Relaxed structures from a DFT study of La on Ga's site in GaAl7N8 (Cm)

They can include metastable forms and reference structures, such as a clean host or a free molecule. Learned potentials proposed many of the starting structures, and made any amorphous part.

A periodic cell (Al28Ga3LaN32), relaxed in r2SCAN:
64
Lattice="-5.0094 -6.2314 -5.3961 5.0094 -6.2314 5.3961 -5.0098 -6.2314 5.3975" pbc="T T T"
Al -4.982 -7.857 -2.646
N -4.357 -9.399 -1.8
Al -2.47 -9.368 -1.789
Al -7.514 -9.347 -1.809
N -4.417 -6.23 -1.835
Al -2.511 -6.23 -1.801
Al -2.47 -3.092 -1.789
N -6.968 -12.462 0.004
Al -4.981 -12.462 0.011
Ga -5.024 -9.353 -0.015
N -1.882 -9.374 0.012
N -6.948 -9.317 -0.019
Al -4.983 -6.23 -0.024
N -1.956 -6.23 -0.002
N -1.882 -3.086 0.012
N -4.377 -7.78 0.846
Al -2.609 -10.878 0.924
Al -7.442 -10.847 0.948
Al -2.493 -7.801 0.89
N 0.635 -7.767 0.913
Al -2.493 -4.66 0.89
N 0.634 -4.694 0.913
N -4.483 -10.907 0.965
N 0.741 -10.628 1.068
N 0.741 -1.834 1.069
Al -4.978 -7.796 2.607
Al -5.011 -14.023 2.744
N -1.887 -14.022 2.685
Al -5.011 -10.9 2.744
N -1.887 -10.9 2.685
Al 0.028 -10.835 2.75
N -1.871 -7.828 2.672
Al 0.005 -7.799 2.677
Al 0.005 -4.662 2.677
N -1.871 -4.633 2.672
N -6.885 -14.023 2.752
N -6.885 -10.9 2.752
N -4.247 -6.23 3.247
Al -2.41 -6.23 3.517
N -4.411 -15.602 3.607
N -4.36 -12.462 3.561
Al -2.464 -12.461 3.59
N -4.411 -9.321 3.607
Al -2.504 -9.345 3.588
N 0.652 -9.293 3.596
N 0.505 -6.23 3.562
Al 2.388 -6.23 3.556
Al -4.977 -15.516 5.426
Ga -5.014 -12.462 5.386
N -1.874 -12.462 5.387
Al -4.977 -9.408 5.426
N -1.939 -9.375 5.377
Ga -0.014 -9.339 5.38
La -5.01 -6.231 5.381
N 2.689 -6.23 5.39
N 0.632 -10.912 6.242
Al -2.49 -14.002 6.29
Al -2.49 -10.922 6.291
Al -2.433 -7.845 6.345
Al 2.4 -7.814 6.32
N 0.526 -7.785 6.361
Al 0.031 -10.896 8.003
N -1.882 -13.996 8.095
N -1.882 -10.927 8.096

A periodic cell (Al28Ga3LaN32, charge +2), relaxed in r2SCAN:
64
Lattice="-5.0094 -6.2314 -5.3961 5.0094 -6.2314 5.3961 -5.0098 -6.2314 5.3975" pbc="T T T"
Al -5.007 -7.886 -2.554
N -4.415 -6.238 -1.865
N -4.359 -9.422 -1.771
Al -2.47 -9.355 -1.787
Al -2.502 -6.216 -1.815
Al -2.474 -3.083 -1.811
N -7.017 -12.478 0.019
Al -5.03 -12.44 -0.001
N -2.184 -12.401 -0.033
N -6.953 -9.317 -0.02
Ga -5.024 -9.343 0.016
N -1.897 -9.327 0.004
Al -4.986 -6.216 -0.026
N -1.955 -6.209 -0.016
N -1.88 -3.076 0.003
La 0.087 -0.24 0.138
N -4.451 -10.921 0.944
Al -7.466 -10.842 0.924
Al -2.57 -10.828 0.915
Al -2.499 -7.77 0.888
N 0.627 -7.784 0.92
N -4.384 -7.748 0.878
Al -2.496 -4.658 0.893
N 0.645 -4.725 0.938
N 0.651 -10.674 0.97
N 0.806 -2.035 1.158
Al -5.015 -7.785 2.622
Al -4.987 -13.992 2.728
N -1.88 -14.01 2.669
N -6.901 -10.884 2.716
Al -5.012 -10.893 2.72
N -1.899 -10.882 2.681
Al -0.012 -10.847 2.74
N -1.899 -7.791 2.681
Al -0.007 -7.786 2.684
Al 0.003 -4.681 2.702
N -1.881 -4.637 2.68
N -6.866 -14.015 2.751
N -4.337 -6.173 3.364
Al -2.438 -6.21 3.538
Al 2.428 -6.203 3.526
N -4.406 -15.56 3.582
Al -2.511 -15.57 3.583
N -4.363 -12.438 3.556
Al -2.472 -12.442 3.585
N -4.421 -9.307 3.613
Al -2.507 -9.329 3.583
N 0.651 -9.312 3.551
N 0.535 -6.237 3.595
Al -5.016 -15.496 5.371
Ga -5.024 -12.489 5.37
N -1.873 -12.464 5.373
Al -5.009 -9.515 5.386
N -1.911 -9.386 5.364
Ga 0.019 -9.349 5.357
Al -2.494 -13.993 6.283
Al -2.472 -10.93 6.28
N 0.634 -10.913 6.262
Al 2.419 -7.809 6.313
N 0.546 -7.744 6.315
Al -2.326 -7.886 6.359
Al -0.001 -10.843 8.021
N -1.893 -13.986 8.088
N -1.893 -10.895 8.078

A periodic cell (Al28Ga3LaN32, charge +2, atomic moments summing to 1.5 μB), relaxed in r2SCAN:
64
Lattice="-5.0094 -6.2314 -5.3961 5.0094 -6.2314 5.3961 -5.0098 -6.2314 5.3975" pbc="T T T"
La -4.949 -6.234 -5.241
Al -5.002 -7.873 -2.605
N -4.414 -6.235 -1.862
Al -7.514 -9.361 -1.811
N -4.352 -9.405 -1.804
Al -2.466 -9.372 -1.8
Al -2.501 -6.235 -1.812
Al -2.466 -3.098 -1.8
N -7.029 -12.466 0.02
N -1.884 -9.363 0.004
N -6.932 -9.318 -0.027
Ga -5.007 -9.339 -0.012
Al -4.98 -6.235 -0.019
N -1.951 -6.234 -0.016
N -1.883 -3.106 0.004
N -4.469 -10.942 0.933
Al -7.404 -10.826 0.946
Al -2.6 -10.819 0.942
N -4.373 -7.772 0.874
Al -2.491 -7.786 0.893
N 0.643 -7.765 0.924
Al -2.491 -4.682 0.893
N 0.643 -4.705 0.925
N 0.734 -10.56 1.064
N 0.734 -1.911 1.064
Al -4.99 -7.797 2.637
N -6.882 -14.031 2.735
Al -5.001 -14.017 2.734
N -1.883 -14.029 2.677
N -6.882 -10.902 2.736
Al -5.002 -10.916 2.734
N -1.884 -10.903 2.677
N -1.879 -7.811 2.682
Al 0.003 -7.797 2.686
N -1.878 -4.658 2.682
Al 0.004 -4.673 2.686
Al 0.007 -10.828 2.791
N -4.327 -6.235 3.392
Al -2.458 -6.235 3.527
Al 2.424 -6.235 3.493
N -4.408 -15.592 3.595
N -4.358 -12.466 3.556
Al -2.468 -12.466 3.589
N -4.407 -9.34 3.594
Al -2.504 -9.34 3.586
N 0.658 -9.296 3.592
N 0.534 -6.235 3.599
Al -4.999 -15.465 5.383
Ga -5.016 -12.467 5.376
N -1.867 -12.467 5.375
Al -4.999 -9.469 5.382
N -1.922 -9.383 5.37
Ga 0.003 -9.363 5.384
Al -0.04 -6.235 5.396
N 2.695 -6.235 5.386
Al -2.477 -14.001 6.281
Al -2.477 -10.932 6.28
N 0.637 -10.929 6.27
Al -2.394 -7.875 6.342
Al 2.408 -7.882 6.339
N 0.539 -7.759 6.329
Al 0.02 -10.904 8.034
N -1.884 -14.009 8.086
N -1.883 -10.923 8.085

A periodic cell (Al28Ga3LaN32, charge -2), relaxed in r2SCAN:
64
Lattice="-5.0094 -6.2314 -5.3961 5.0094 -6.2314 5.3961 -5.0098 -6.2314 5.3975" pbc="T T T"
Al -5.016 -7.871 -2.609
Al -2.606 -6.231 -2.019
Al -7.512 -9.39 -1.761
N -4.379 -9.416 -1.758
Al -2.487 -9.385 -1.767
N -4.524 -6.231 -1.776
N -2.023 -6.231 -0.07
N -2.211 -12.462 0.037
N -6.983 -9.39 0.04
Ga -5.066 -9.394 0.028
N -1.916 -9.368 0.024
Al -0.011 -9.254 0.027
Ga -0.072 -6.231 -0.037
Al -0.011 -3.208 0.027
N -1.916 -3.093 0.023
La -9.83 -12.462 0.092
N -4.416 -7.797 0.868
Al -2.53 -7.791 0.858
N 0.608 -7.739 0.899
Al -2.53 -4.671 0.858
N 0.608 -4.723 0.899
N -4.438 -10.932 0.977
Al -2.563 -10.89 0.951
Al -7.532 -11.045 1.073
N 0.663 -10.504 1.123
N 0.663 -1.957 1.123
Al -4.995 -7.792 2.64
N -1.864 -7.83 2.633
N -1.864 -4.632 2.633
N -1.917 -14.043 2.744
N -1.918 -10.882 2.744
Al 0.016 -7.792 2.672
Al 0.016 -4.669 2.672
N -6.822 -14.103 2.819
Al -4.984 -14.037 2.754
Al -4.984 -10.887 2.754
N -6.822 -10.821 2.818
Al -0.007 -10.822 2.787
N -4.241 -6.231 3.228
Al -2.401 -6.231 3.463
N -4.398 -15.619 3.626
N -4.357 -12.462 3.567
Al -2.466 -12.462 3.632
N -4.398 -9.305 3.626
Al -2.503 -9.303 3.635
N 0.63 -9.277 3.638
Al 2.522 -9.308 3.629
N 0.58 -6.231 3.551
Al 2.458 -6.231 3.601
N -1.847 -6.231 5.242
N -1.907 -12.462 5.436
Al -0.011 -12.462 5.417
N -1.974 -9.303 5.436
Ga -0.057 -9.299 5.424
Al 0.044 -6.231 5.382
Al -2.517 -14.036 6.306
Al -2.517 -10.888 6.307
N 0.594 -10.896 6.264
Al 2.446 -7.803 6.347
N 0.571 -7.762 6.373
Al -2.522 -7.648 6.469
Al 0.014 -10.901 8.036
N -1.894 -13.997 8.108
N -1.894 -10.927 8.108

A periodic cell (Al28Ga3LaN32, charge -2, atomic moments summing to 0.8 μB), relaxed in r2SCAN:
64
Lattice="-5.0094 -6.2314 -5.3961 5.0094 -6.2314 5.3961 -5.0098 -6.2314 5.3975" pbc="T T T"
Al -5.029 -7.876 -2.6
Al -2.565 -6.231 -1.887
Al -7.538 -9.398 -1.763
N -4.377 -9.417 -1.752
Al -2.494 -9.363 -1.781
N -4.474 -6.231 -1.797
La -9.761 -12.462 0.005
Al -4.953 -12.463 0.014
N -2.198 -12.462 0.024
Ga -5.044 -9.398 0.024
N -6.964 -9.348 0.023
N -1.915 -9.349 0.017
Al -0.015 -9.27 0.046
Al -5.009 -6.231 0.011
N -2.009 -6.231 -0.033
Ga -0.056 -6.231 -0.019
Al -0.015 -3.192 0.045
N -1.915 -3.112 0.017
Al -2.534 -10.895 0.939
N -4.412 -7.801 0.853
Al -2.529 -7.792 0.892
N 0.61 -7.739 0.906
Al -2.529 -4.669 0.892
N 0.61 -4.722 0.906
Al -7.531 -10.923 0.968
N -4.418 -10.925 0.986
N 0.673 -10.49 1.171
N 0.674 -1.971 1.17
Al -5.011 -7.802 2.621
Al -5.005 -14.026 2.744
N -1.924 -14.043 2.749
Al -5.005 -10.898 2.744
N -1.924 -10.881 2.749
N -1.863 -7.82 2.661
Al 0.015 -7.792 2.686
Al 0.015 -4.67 2.686
N -1.862 -4.641 2.66
N -6.87 -14.045 2.764
N -6.871 -10.879 2.763
Al -0.02 -10.818 2.797
N -4.256 -6.231 3.137
Al -2.434 -6.23 3.533
N -4.431 -15.607 3.625
N -4.377 -12.462 3.573
Al -2.484 -12.462 3.623
N -4.431 -9.317 3.625
Al -2.529 -9.296 3.633
N 0.632 -9.276 3.645
Al 2.515 -9.33 3.615
N 0.571 -6.231 3.571
Al 2.457 -6.231 3.606
N -1.898 -12.462 5.421
N -1.955 -9.345 5.419
Ga -0.034 -9.296 5.421
N -1.832 -6.232 5.356
N 0.598 -10.892 6.25
Al -2.52 -14.02 6.303
Al -2.52 -10.904 6.303
Al 2.475 -7.798 6.335
Al -2.52 -7.771 6.366
N 0.591 -7.768 6.382
Al -0.001 -10.891 8.018
N -1.906 -14.01 8.098
N -1.906 -10.914 8.098

A periodic cell (Al28Ga3LaN32, charge -4), relaxed in r2SCAN:
64
Lattice="-5.0094 -6.2314 -5.3961 5.0094 -6.2314 5.3961 -5.0098 -6.2314 5.3975" pbc="T T T"
Al -5.031 -7.883 -2.609
Al -2.608 -6.216 -2.082
N -4.356 -9.422 -1.757
Al -2.473 -9.362 -1.786
N -4.511 -6.229 -1.788
Al -2.485 -3.099 -1.806
Al -7.554 -9.511 -1.705
N -2.028 -6.223 -0.098
Ga -0.078 -6.225 -0.053
N -2.176 -12.444 0.029
Ga -5.039 -9.412 0.025
N -1.928 -9.331 0.012
Al -0.032 -9.263 0.039
Al -5.002 -6.229 0.015
Al -0.01 -3.179 0.022
N -1.905 -3.114 -0.009
N -6.942 -9.351 0.054
N -4.404 -7.801 0.845
Al -7.599 -11.039 0.896
Al -2.494 -10.881 0.944
Al -2.526 -7.763 0.874
N 0.613 -7.723 0.884
Al -2.518 -4.673 0.852
N 0.631 -4.723 0.865
N -4.374 -10.927 0.979
N 0.589 -10.445 1.198
N 0.687 -2.006 1.175
Al -5.01 -7.814 2.615
N -1.861 -7.794 2.643
N -1.806 -4.636 2.593
Al -4.966 -14.031 2.741
Al -4.988 -10.888 2.725
N -6.833 -10.833 2.732
Al 0.017 -7.782 2.675
Al 0.055 -4.668 2.651
N -6.809 -14.079 2.783
N -1.92 -14.083 2.779
N -1.933 -10.879 2.77
Al -0.037 -10.808 2.81
N -4.243 -6.252 3.098
N 0.649 -6.222 3.526
N -4.433 -15.607 3.626
N -4.354 -12.455 3.557
Al -2.465 -12.48 3.625
N -4.395 -9.309 3.614
Al -2.503 -9.271 3.634
Al 2.515 -6.225 3.602
Al -2.424 -6.148 3.563
N 0.64 -9.261 3.656
N -1.66 -6.372 5.267
N -1.891 -12.46 5.427
N -1.955 -9.325 5.426
Ga -0.038 -9.262 5.433
Al 0.158 -6.258 5.384
La -4.646 -6.228 5.376
N 0.604 -10.883 6.247
Al -2.515 -14.031 6.296
Al -2.506 -10.888 6.288
Al 2.547 -7.801 6.343
N 0.676 -7.78 6.401
Al -2.515 -7.67 6.417
Al 0.021 -10.897 8.028
N -1.901 -14.008 8.085
N -1.885 -10.909 8.083

A periodic cell (Al28Ga3LaN32, charge -4, atomic moments summing to 0.9 μB), relaxed in r2SCAN:
64
Lattice="-5.0094 -6.2314 -5.3961 5.0094 -6.2314 5.3961 -5.0098 -6.2314 5.3975" pbc="T T T"
Al -5.035 -7.884 -2.602
Al -2.608 -6.23 -2.092
N -4.365 -9.429 -1.762
Al -2.477 -9.356 -1.799
N -4.51 -6.231 -1.792
Al -2.477 -3.105 -1.799
Al -7.541 -9.483 -1.723
N -2.021 -6.231 -0.099
Ga -0.075 -6.231 -0.054
La -9.78 -12.466 0.011
N -2.266 -12.462 0.03
N -6.957 -9.366 0.047
Ga -5.045 -9.417 0.025
N -1.905 -9.335 0
Al -0.009 -9.26 0.025
Al -5 -6.23 0.012
Al -0.01 -3.2 0.024
N -1.906 -3.127 0.001
N -4.397 -7.804 0.839
Al -7.539 -11.091 0.928
Al -2.516 -7.768 0.869
N 0.624 -7.736 0.88
Al -2.516 -4.694 0.869
N 0.623 -4.725 0.88
N -4.336 -10.886 1.004
Al -2.486 -10.858 0.967
N 0.622 -10.488 1.154
N 0.621 -1.973 1.154
Al -4.998 -7.809 2.608
N -1.847 -7.791 2.629
N -1.847 -4.67 2.629
N -6.834 -14.084 2.745
Al -4.988 -14.034 2.729
Al -4.988 -10.891 2.729
N -6.833 -10.839 2.745
Al 0.023 -7.773 2.667
Al 0.022 -4.687 2.667
N -1.921 -14.069 2.781
N -1.92 -10.854 2.781
Al -0.025 -10.809 2.795
N -4.304 -6.231 3.113
N 0.669 -6.23 3.499
N -4.424 -15.607 3.617
N -4.354 -12.462 3.554
Al -2.462 -12.462 3.624
N -4.423 -9.317 3.617
N 0.645 -9.263 3.634
Al 2.516 -6.231 3.567
Al -2.532 -9.209 3.672
Al -2.462 -6.231 3.655
N -1.512 -6.23 5.312
N -1.893 -12.461 5.431
N -1.949 -9.325 5.443
Ga -0.036 -9.275 5.42
Al 0.295 -6.231 5.393
N 0.612 -10.888 6.235
Al -2.505 -14.037 6.293
Al -2.506 -10.886 6.293
Al -2.532 -7.601 6.324
N 0.674 -7.806 6.4
Al 2.523 -7.835 6.363
Al 0.011 -10.884 8.004
N -1.888 -14.019 8.084
N -1.889 -10.905 8.084

A periodic cell (Al28Ga3LaN32, charge -3, atomic moments summing to 0.4 μB), relaxed in r2SCAN:
64
Lattice="-5.0094 -6.2314 -5.3961 5.0094 -6.2314 5.3961 -5.0098 -6.2314 5.3975" pbc="T T T"
Al -5.04 -7.872 -2.598
Al -2.619 -6.231 -2.036
Al -2.493 -9.371 -1.777
N -4.528 -6.231 -1.769
Al -7.529 -9.414 -1.75
N -4.381 -9.418 -1.745
N -2.043 -6.231 -0.071
La -9.692 -12.462 0.025
N -2.168 -12.462 0.035
N -6.987 -9.386 0.043
Ga -5.067 -9.416 0.037
N -1.931 -9.351 0.018
Al -0.031 -9.272 0.039
Ga -0.091 -6.231 -0.038
Al -0.031 -3.189 0.039
N -1.93 -3.111 0.018
Al -2.516 -10.896 0.948
N -4.428 -7.806 0.865
Al -2.543 -7.786 0.869
N 0.603 -7.738 0.888
Al -2.543 -4.676 0.869
N 0.603 -4.724 0.888
Al -7.563 -11.043 1.027
N -4.396 -10.932 0.992
N 0.636 -10.479 1.17
N 0.638 -1.983 1.17
Al -5.009 -7.796 2.64
N -1.857 -7.827 2.635
N -1.856 -4.635 2.634
Al 0.021 -7.796 2.672
Al 0.022 -4.666 2.672
N -6.83 -14.089 2.793
Al -4.987 -14.038 2.75
N -1.934 -14.05 2.767
Al -4.988 -10.886 2.75
N -1.934 -10.875 2.767
N -6.83 -10.835 2.792
Al -0.031 -10.821 2.798
N -4.233 -6.231 3.156
Al -2.402 -6.23 3.498
N 0.611 -6.231 3.539
N -4.412 -15.621 3.633
N -4.368 -12.462 3.569
Al -2.479 -12.462 3.636
N -4.411 -9.304 3.633
Al -2.519 -9.28 3.646
Al 2.516 -9.322 3.619
Al 2.486 -6.23 3.611
N 0.628 -9.275 3.652
N -1.758 -6.232 5.254
N -1.914 -12.462 5.439
Al -0.016 -12.463 5.425
N -1.977 -9.307 5.439
Ga -0.058 -9.277 5.434
Al 0.095 -6.231 5.384
Al -2.527 -14.041 6.303
Al -2.527 -10.884 6.303
N 0.581 -10.887 6.261
Al 2.494 -7.797 6.344
N 0.614 -7.762 6.389
Al -2.552 -7.651 6.425
Al 0.001 -10.898 8.037
N -1.904 -14.006 8.097
N -1.904 -10.917 8.097

A periodic cell (Al28Ga3LaN32, charge -3, atomic moments summing to 1.3 μB), relaxed in r2SCAN:
64
Lattice="-5.0094 -6.2314 -5.3961 5.0094 -6.2314 5.3961 -5.0098 -6.2314 5.3975" pbc="T T T"
Al -5.042 -7.88 -2.593
Al -2.574 -6.231 -1.921
N -4.377 -9.423 -1.758
Al -2.492 -9.353 -1.79
N -4.483 -6.231 -1.793
Al -2.492 -3.108 -1.79
Al -7.565 -9.465 -1.73
N -2.011 -6.231 -0.054
N -6.655 -12.462 0.006
Al -4.817 -12.462 0.023
N -2.25 -12.462 0.033
Ga -5.041 -9.4 0.026
N -6.956 -9.334 0.039
N -1.913 -9.339 0.013
Al -0.013 -9.271 0.04
Al -5.007 -6.231 0.016
Ga -0.061 -6.231 -0.027
Al -0.013 -3.191 0.04
N -1.913 -3.123 0.013
Al -7.535 -10.969 0.899
N -4.4 -7.798 0.85
Al -2.52 -7.778 0.898
N 0.615 -7.744 0.903
Al -2.52 -4.684 0.898
N 0.614 -4.718 0.903
N -4.377 -10.896 1.003
Al -2.518 -10.868 0.965
N 0.641 -10.514 1.163
N 0.642 -1.948 1.163
Al -5.018 -7.811 2.614
N -6.887 -14.046 2.738
Al -5.022 -14.024 2.734
N -6.887 -10.878 2.738
Al -5.022 -10.901 2.734
N -1.862 -7.79 2.654
Al 0.005 -7.777 2.686
N -1.862 -4.671 2.654
Al 0.005 -4.685 2.686
N -1.932 -14.063 2.774
N -1.932 -10.861 2.774
Al -0.033 -10.814 2.804
N -4.331 -6.231 3.13
N 0.611 -6.231 3.547
N -4.457 -15.594 3.619
N -4.381 -12.462 3.565
Al -2.485 -12.462 3.623
N -4.457 -9.331 3.619
N 0.633 -9.27 3.638
Al 2.473 -6.231 3.587
Al -2.555 -9.228 3.666
Al -2.492 -6.231 3.653
N -1.9 -12.462 5.425
N -1.947 -9.36 5.436
Ga -0.032 -9.294 5.422
La -4.796 -6.231 5.394
N 0.61 -10.895 6.246
Al -2.515 -14.021 6.304
Al -2.515 -10.904 6.304
Al -2.525 -7.724 6.295
N 0.632 -7.797 6.399
Al 2.492 -7.825 6.361
Al -0.009 -10.882 8.01
N -1.912 -14.018 8.096
N -1.912 -10.907 8.096

A periodic cell (Al28Ga3LaN32, charge -1, atomic moments summing to 0.5 μB), relaxed in r2SCAN:
64
Lattice="-5.0094 -6.2314 -5.3961 5.0094 -6.2314 5.3961 -5.0098 -6.2314 5.3975" pbc="T T T"
Al -4.964 -7.836 -2.646
N -4.349 -9.384 -1.789
Al -2.463 -9.362 -1.787
Al -7.501 -9.348 -1.817
N -4.405 -6.228 -1.799
Al -2.502 -6.234 -1.79
Al -2.471 -3.092 -1.789
N -6.932 -12.451 0
N -1.878 -9.374 0.019
N -6.94 -9.308 -0.031
Ga -5.017 -9.335 0.004
Al -4.987 -6.235 0.008
N -1.957 -6.239 0.01
N -1.925 -3.118 0.012
N -4.482 -10.91 0.948
Al -2.611 -10.883 0.923
Al -7.424 -10.844 0.945
N -4.393 -7.776 0.908
Al -2.506 -7.803 0.908
N 0.632 -7.743 0.896
Al -2.496 -4.669 0.895
N 0.618 -4.619 0.878
N 0.782 -10.595 1.089
N 0.771 -1.774 1.095
Al -5.001 -14.031 2.746
N -1.875 -14.023 2.677
Al -4.998 -10.931 2.726
N -1.848 -10.921 2.667
Al 0.059 -10.843 2.749
Al -4.985 -7.813 2.735
N -1.855 -7.831 2.676
Al 0.015 -7.79 2.662
N -1.858 -4.629 2.669
Al 0.013 -4.631 2.651
N -6.87 -14.021 2.757
N -6.874 -10.909 2.756
N -4.211 -6.197 3.244
N -4.338 -9.419 3.544
Al -2.388 -6.225 3.524
N 0.51 -6.214 3.53
Al 2.388 -6.241 3.538
N -4.4 -15.602 3.608
N -4.347 -12.48 3.555
Al -2.453 -12.464 3.58
Al -2.476 -9.369 3.572
N 0.647 -9.283 3.596
Al -4.995 -9.264 5.341
Al -4.965 -15.509 5.433
Ga -5.01 -12.419 5.382
N -1.88 -12.449 5.382
N -1.929 -9.361 5.371
Ga -0.009 -9.339 5.381
Al 0.072 -6.23 5.389
N 2.641 -6.233 5.377
N 0.626 -10.91 6.25
Al -2.493 -13.997 6.276
Al -2.507 -10.897 6.276
Al -2.423 -7.82 6.341
Al 2.412 -7.827 6.303
N 0.535 -7.789 6.363
Al 0.038 -10.893 8.004
N -1.915 -14.005 8.068
N -1.882 -10.923 8.091
La -0.035 -12.432 10.744

A periodic cell (Al28Ga3LaN32, charge +1, atomic moments summing to 0.8 μB), relaxed in r2SCAN:
64
Lattice="-5.0094 -6.2314 -5.3961 5.0094 -6.2314 5.3961 -5.0098 -6.2314 5.3975" pbc="T T T"
Al -4.998 -7.833 -2.639
N -4.359 -9.385 -1.806
Al -2.474 -9.363 -1.778
Al -7.512 -9.346 -1.795
N -4.413 -6.23 -1.823
Al -2.512 -6.23 -1.795
Al -2.474 -3.098 -1.779
Al -5.005 -12.461 0.033
N -2.265 -12.462 0.032
Ga -5.027 -9.37 -0.023
N -1.884 -9.375 0.017
N -6.957 -9.328 0
Al 0.021 -9.286 0.035
Al -4.988 -6.231 -0.032
N -1.949 -6.23 0.004
Ga -0.002 -6.231 0.001
Al 0.021 -3.177 0.035
N -1.884 -3.084 0.017
N -4.372 -7.78 0.837
Al -2.482 -7.802 0.884
N 0.638 -7.778 0.927
Al -2.482 -4.658 0.883
N 0.638 -4.684 0.927
Al -7.464 -10.859 0.958
N -4.469 -10.913 0.965
Al -2.589 -10.871 0.951
N 0.693 -10.69 1.048
N 0.693 -1.774 1.051
Al -5.001 -7.863 2.565
Al -5.011 -14.017 2.747
N -1.896 -14.026 2.71
Al -5.011 -10.907 2.747
N -1.896 -10.898 2.711
N -1.864 -7.833 2.671
Al 0.014 -7.808 2.686
Al 0.014 -4.653 2.686
N -1.864 -4.627 2.67
N -6.89 -14.025 2.751
N -6.89 -10.898 2.75
Al 0.012 -10.859 2.754
N -4.184 -6.229 3.085
Al -2.318 -6.23 3.505
N -4.413 -15.609 3.614
N -4.368 -12.462 3.575
Al -2.473 -12.462 3.604
N -4.413 -9.313 3.615
Al -2.503 -9.346 3.601
N 0.65 -9.308 3.59
N 0.509 -6.231 3.593
Al 2.386 -6.23 3.569
La -4.997 -6.232 5.216
N -1.875 -12.462 5.4
N -1.949 -9.364 5.396
Ga -0.018 -9.323 5.374
N -1.978 -6.23 5.393
N 0.637 -10.913 6.233
Al -2.491 -14 6.295
Al -2.491 -10.924 6.295
Al 2.418 -7.82 6.347
Al -2.453 -7.833 6.355
N 0.539 -7.778 6.361
Al 0.008 -10.828 7.962
N -1.878 -13.989 8.112
N -1.879 -10.934 8.111

A periodic cell (Al56Ga7LaN64), relaxed in r2SCAN:
128
Lattice="-10.0192 -6.2314 0.0014 10.0192 -6.2314 -0.0014 -0.0004 -6.2314 10.7936" pbc="T T T"
N -1.91 -9.358 0.015
Al 0.011 -9.276 0.034
N -6.986 -6.232 0.004
Al -5.04 -6.231 0.005
N 3.119 -6.232 0.001
Al 5.05 -6.231 0.005
Al 0.011 -3.188 0.035
N -1.91 -3.105 0.016
Al -2.619 -10.873 0.931
Al 2.546 -10.849 0.948
Al -7.472 -7.845 0.949
N -4.417 -7.75 0.925
Al -2.519 -7.788 0.909
N 0.615 -7.77 0.93
Al 2.512 -7.772 0.907
Al 7.4 -7.821 0.93
N -4.417 -4.712 0.925
Al -2.519 -4.675 0.909
N 0.615 -4.694 0.93
Al 2.513 -4.691 0.906
N 5.537 -7.794 0.956
N 5.537 -4.668 0.955
N 0.714 -10.634 1.071
N 0.715 -1.83 1.072
N -1.905 -10.904 2.694
N 3.137 -10.907 2.733
Al 5.023 -10.907 2.718
N -6.882 -7.788 2.734
Al -4.996 -7.787 2.719
N -1.906 -7.797 2.701
Al 0 -7.786 2.705
N 3.081 -7.787 2.716
Al 4.971 -7.793 2.726
N 8.114 -7.791 2.693
N -1.906 -4.666 2.7
Al 0 -4.677 2.705
N 3.081 -4.676 2.716
Al 4.971 -4.669 2.726
Al 0.004 -10.852 2.755
Al 0.004 -1.611 2.755
Al -2.501 -12.463 3.596
N 0.585 -12.463 3.592
Al 2.499 -12.463 3.597
N -4.419 -9.351 3.608
Al -7.512 -9.347 3.612
Al -2.521 -9.348 3.598
N 0.616 -9.32 3.605
Al 2.507 -9.347 3.611
N 5.6 -9.344 3.607
Al 7.498 -9.347 3.597
N -4.373 -6.231 3.572
Al -2.483 -6.231 3.602
N 0.576 -6.231 3.598
Al 2.473 -6.231 3.602
N 5.62 -6.231 3.561
N 0.616 -3.143 3.605
N -1.909 -12.463 5.397
Al -0.004 -12.463 5.401
N 3.04 -12.463 5.401
Ga 4.995 -12.463 5.398
Ga -0.025 -9.354 5.402
N 3.107 -9.351 5.402
N -6.912 -9.344 5.404
Al -5.01 -9.346 5.403
N -1.974 -9.348 5.401
Al 5.009 -9.348 5.402
N 8.045 -9.346 5.4
Ga 9.995 -9.34 5.401
N -1.907 -6.231 5.405
Al 0.002 -6.231 5.389
N 3.045 -6.231 5.4
Ga 4.998 -6.231 5.401
Al -2.507 -14.016 6.305
N 0.6 -13.985 6.324
Al 2.493 -14.026 6.301
Al -7.514 -10.896 6.299
N -4.394 -10.873 6.318
Al -2.507 -10.91 6.305
N 0.6 -10.939 6.324
Al 2.493 -10.9 6.301
N 5.615 -10.873 6.321
Al 7.505 -10.91 6.303
N -4.405 -7.821 6.322
Al -2.514 -7.784 6.304
N 0.614 -7.78 6.267
Al 2.505 -7.798 6.298
N 5.625 -7.82 6.316
N 0.614 -4.683 6.267
Al 0.011 -7.8 8.016
Al 0.011 -4.663 8.016
N -1.906 -14.018 8.104
Al -0.004 -14.017 8.102
N 3.08 -14.032 8.092
Al 4.971 -14.033 8.085
N -6.876 -10.875 8.082
Al -4.992 -10.89 8.095
N -1.906 -10.907 8.104
Al -0.004 -10.908 8.102
N 3.08 -10.894 8.093
Al 4.971 -10.892 8.085
N 8.122 -10.925 8.103
N -1.898 -7.769 8.105
N 3.143 -7.819 8.081
Al 5.028 -7.804 8.093
N 0.747 -6.231 8.655
Al -7.441 -12.463 8.918
N 5.511 -12.463 8.949
Al -2.483 -15.589 8.999
N 0.574 -15.595 9.002
Al 2.487 -15.584 8.988
N -4.436 -12.463 8.999
Al -2.527 -12.463 8.995
N 0.62 -12.463 8.957
Al 2.524 -12.463 9.001
Al 7.384 -12.463 8.952
N 5.643 -9.359 8.955
N -4.376 -9.335 8.957
Al -2.483 -9.337 8.999
N 0.574 -9.33 9.003
Al 2.487 -9.341 8.988
N 3.056 -15.561 10.776
N -1.974 -12.463 10.792
Ga -0.019 -12.463 10.786
N 7.679 -12.463 10.79
La 9.99 -12.464 10.773
Ga -5.033 -9.356 10.782
N 3.056 -9.365 10.776
Ga 4.986 -9.338 10.78
